Li2AuNbO4 (P-6m2)

Li2AuNbO4 was built from Na2CuNbO4 (P-6m2; itself a randomly generated crystal) by replacing Na by Li, then replacing Cu by Au.

Structure relaxed by PBEsol in the program VASP. Relaxed separately: the machine-learned potential MACE-MPA-0.

Computing times, on virtual CPUs of a shared server
Method | k-points | One run
PBEsol (VASP) | 13×13×4 | 2.4 min on 1 CPU
MACE-MPA-0 | n/a | under 1 s on 1 CPU
One run is the wall time to compute the 8-atom cell from scratch, at fixed geometry with those k-points, plus any analysis of its bands, orbitals and charges, which differs between methods.

A machine-learned potential finds that this structure, once disturbed, distorts and gains at least 216 meV per atom. The density of states is a broadened average over interpolated bands, and can be 20% or more from the value at the Fermi level itself.

Hexagonal, P-6m2 (No. 187), with a = 3.515 Å, c = 10.024 Å
O 1d (1/3, 2/3, 1/2), 2i (2/3, 1/3, 0.1888), 1a (0, 0, 0)
Li 2g (0, 0, 0.2431)
Au 1f (2/3, 1/3, 1/2)
Nb 1e (2/3, 1/3, 0)

Method | Formation energy (eV/atom) | Volume per atom (Å³) | Density of states at E_F (states/eV per atom)
PBEsol | −1.566 | 13.41 | 0.24
MACE-MPA-0 | −1.610 | 14.47 | n/a

It has no band gap in PBEsol, and the states at the Fermi level are mainly Nb d, Au d and O p.

At 0 K, MACE-MPA-0 finds it unstable, with imaginary vibration at the zone centre (down to 43i cm⁻¹).